Relaxed point defects in Nb2TaN3 (P-62m)

Each is one defect in a periodic cell, named by the atoms that it adds and removes. Nearby atoms may have rearranged, and its site needn't be the most stable one. Unless it was free, the lattice is the bulk crystal's, which may come from another functional.

Cu in place of one Ta atom (CuN36Nb24Ta11), relaxed in r2SCAN:
72
Lattice="-2.609 4.519 -8.7433 2.609 -4.519 -8.7433 -5.2181 -9.038 0" pbc="T T T"
N -3.625 -6.279 -16.029
Ta -2.611 -4.522 -16.029
N -1.011 -1.753 -16.029
Cu 0 0 -16.029
Nb -0.007 -3.01 -14.583
Nb -2.602 -1.511 -14.584
N -3.204 -9.038 -13.133
N -3.622 -6.273 -13.109
Ta -2.61 -4.521 -13.115
N -0.585 -4.519 -13.116
N -3.621 -2.766 -13.116
N -1.007 -1.744 -13.133
Ta 0 0 -13.08
N -1.007 1.743 -13.133
Nb -2.608 -7.532 -11.662
Nb -5.218 -6.024 -11.658
Nb 0 -6.026 -11.653
Nb -5.218 -3.013 -11.653
Nb -0.001 -3.012 -11.658
Nb -2.609 -1.507 -11.662
N -3.191 -9.038 -10.201
N -1.012 -7.285 -10.199
N -3.621 -6.271 -10.2
N -5.813 -4.519 -10.182
Ta -2.607 -4.519 -10.2
N -0.583 -4.519 -10.207
N -3.622 -2.766 -10.199
N 1.602 -2.776 -10.182
N -1.013 -1.756 -10.201
N -3.194 0 -10.2
Ta -0.001 0.002 -10.219
N -1.015 1.758 -10.209
Nb -2.617 -10.547 -8.732
Nb -2.61 -7.532 -8.744
Nb -5.217 -6.018 -8.732
Nb 0.007 -6.03 -8.731
Nb -5.217 -3.021 -8.731
Nb 0.007 -3.007 -8.732
Nb -2.608 -1.505 -8.744
Nb -2.616 1.509 -8.732
N -3.198 -9.029 -7.286
N -1.019 -7.291 -7.286
N -3.612 -6.275 -7.286
N -5.803 -4.52 -7.286
Ta -2.606 -4.519 -7.286
N -0.577 -4.519 -7.286
N -3.612 -2.763 -7.286
N 1.597 -2.767 -7.286
N -1.018 -1.746 -7.286
N -3.196 -0.009 -7.286
Ta -0.002 0.003 -7.286
N -1.015 1.758 -7.286
Nb -2.617 -10.547 -5.84
Nb -2.61 -7.532 -5.829
Nb -5.217 -6.018 -5.84
Nb -5.217 -3.021 -5.841
Nb 0.007 -3.007 -5.84
Nb -2.608 -1.505 -5.829
N -3.191 -9.038 -4.371
N -3.621 -6.271 -4.372
Ta -2.607 -4.519 -4.372
N -0.583 -4.519 -4.365
N -3.622 -2.766 -4.373
N -1.013 -1.756 -4.371
Ta -0.001 0.002 -4.353
N -1.015 1.758 -4.363
Nb -5.218 -6.024 -2.915
Nb -0.001 -3.012 -2.914
N -3.622 -6.273 -1.464
Ta -2.61 -4.521 -1.457
Ta 0 0 -1.492
N -1.007 -1.744 -1.439

Cu in place of one Nb atom (CuN36Nb23Ta12), relaxed in r2SCAN:
72
Lattice="-2.609 4.519 -8.7433 2.609 -4.519 -8.7433 -5.2181 -9.038 0" pbc="T T T"
Ta -5.218 -9.035 -16.025
N -3.576 -6.296 -15.986
Ta -2.604 -4.541 -16.026
N -1.003 -1.757 -16.021
Nb -2.601 -1.513 -14.572
Ta -5.208 -9.038 -13.113
N -3.185 -9.037 -13.104
N -6.219 -7.284 -13.121
N -3.615 -6.267 -13.122
Ta -2.597 -4.52 -13.111
N -0.572 -4.526 -13.116
N -3.601 -2.764 -13.111
N -1.002 -1.753 -13.116
Nb -2.601 -7.518 -11.663
Nb -5.213 -6.017 -11.672
Nb -5.198 -3.01 -11.655
Nb 0.009 -3.023 -11.656
Nb -2.591 -1.507 -11.654
Nb -2.597 1.505 -11.662
Nb -2.591 -10.545 -11.606
N -3.189 -8.98 -10.255
Ta -5.198 -9.024 -10.213
N -6.221 -7.279 -10.208
N -1.008 -7.301 -10.192
N -3.621 -6.262 -10.201
N -5.801 -4.507 -10.193
Ta -2.603 -4.517 -10.2
N -0.579 -4.531 -10.198
N -3.605 -2.761 -10.194
N 1.572 -2.803 -10.241
N -0.985 -1.753 -10.192
N -3.184 -0.002 -10.206
Cu -3.057 -10.406 -8.742
Nb -2.616 -7.547 -8.742
Nb -5.213 -6.018 -8.742
Nb 0.008 -6.037 -8.742
Nb -5.244 -2.966 -8.742
Nb 0.033 -3.036 -8.742
Nb -2.594 -1.504 -8.742
Nb -2.602 1.506 -8.742
Ta -5.198 -9.024 -7.271
N -6.221 -7.279 -7.276
N -1.008 -7.301 -7.292
N -3.621 -6.262 -7.283
N -5.801 -4.507 -7.291
Ta -2.603 -4.517 -7.284
N -0.579 -4.531 -7.286
N -3.605 -2.761 -7.29
N -0.985 -1.753 -7.292
N -3.184 -0.002 -7.279
N -3.189 -8.98 -7.229
N 1.572 -2.803 -7.243
Nb -2.591 -10.545 -5.878
Nb -2.601 -7.518 -5.822
Nb -5.213 -6.017 -5.812
Nb -5.198 -3.01 -5.829
Nb 0.009 -3.023 -5.829
Nb -2.591 -1.507 -5.83
Nb -2.597 1.505 -5.823
Ta -5.208 -9.038 -4.371
N -3.185 -9.037 -4.38
N -6.219 -7.284 -4.363
N -3.615 -6.267 -4.362
Ta -2.597 -4.52 -4.373
N -0.572 -4.526 -4.368
N -3.601 -2.764 -4.373
N -1.002 -1.753 -4.368
Nb -2.601 -1.513 -2.913
Ta -5.218 -9.035 -1.459
N -3.576 -6.296 -1.499
Ta -2.604 -4.541 -1.458
N -1.003 -1.757 -1.463

Cu in place of one N atom (CuN35Nb24Ta12), relaxed in r2SCAN:
72
Lattice="-2.609 4.519 -8.7433 2.609 -4.519 -8.7433 -5.2181 -9.038 0" pbc="T T T"
N -3.612 -6.201 -16.029
Ta -2.603 -4.48 -16.029
N -1.077 -1.815 -16.029
Ta -0.251 -0.001 -16.029
Nb -2.569 -7.374 -14.526
Ta -5.174 -9.04 -13.165
N -3.144 -9.04 -13.102
N -3.633 -6.241 -13.076
Ta -2.602 -4.506 -13.104
N -0.579 -4.516 -13.107
N -3.613 -2.758 -13.109
N -1.002 -1.748 -13.125
N -1.007 1.742 -13.129
Nb -2.611 -10.549 -11.651
Nb -2.595 -7.533 -11.656
Nb -5.22 -6.03 -11.664
Nb -5.204 -3.014 -11.659
Nb 0 -3.015 -11.65
Nb -2.595 -1.5 -11.67
Ta -5.206 -9.051 -10.221
N -3.185 -9.04 -10.205
N -1.004 -7.277 -10.206
N -3.593 -6.291 -10.229
N -5.754 -4.522 -10.214
Ta -2.614 -4.517 -10.197
N -0.595 -4.517 -10.195
N 1.603 -2.777 -10.187
N -3.587 -2.741 -10.232
N -1.007 -1.753 -10.216
N -3.188 0.003 -10.209
N -1.027 1.715 -10.25
Nb -5.185 -6.185 -8.791
Nb -5.178 -2.855 -8.79
Nb -2.608 -10.536 -8.745
Nb -2.589 -7.548 -8.747
Nb -0.026 -6.025 -8.742
Nb -0.029 -3.011 -8.743
Nb -2.588 -1.485 -8.75
Nb -2.609 1.495 -8.748
N -3.185 -9.044 -7.286
N -1.03 -7.275 -7.286
N -3.624 -6.343 -7.286
Cu -5.813 -4.519 -7.286
Ta -2.697 -4.519 -7.286
N -0.636 -4.518 -7.286
N -3.619 -2.693 -7.286
N 1.53 -2.706 -7.286
N -1.03 -1.76 -7.286
N -3.186 0.006 -7.286
Ta 0.007 -0.038 -7.286
N -1.006 1.679 -7.286
Nb -2.608 -10.536 -5.827
Nb -2.589 -7.548 -5.825
Nb -5.185 -6.185 -5.781
Nb -0.026 -6.025 -5.83
Nb -0.029 -3.011 -5.829
Nb -2.588 -1.485 -5.822
Nb -2.609 1.495 -5.824
Ta -5.206 -9.051 -4.352
N -3.185 -9.04 -4.368
Ta -2.614 -4.517 -4.375
N -0.595 -4.517 -4.377
N -1.007 -1.753 -4.356
N -3.593 -6.291 -4.344
N -3.587 -2.741 -4.34
N -1.027 1.715 -4.322
Nb 0 -3.015 -2.922
Nb -2.595 -1.5 -2.902
N -3.633 -6.241 -1.496
Ta -2.602 -4.506 -1.468
Ta -5.174 -9.04 -1.407
N -1.002 -1.748 -1.447
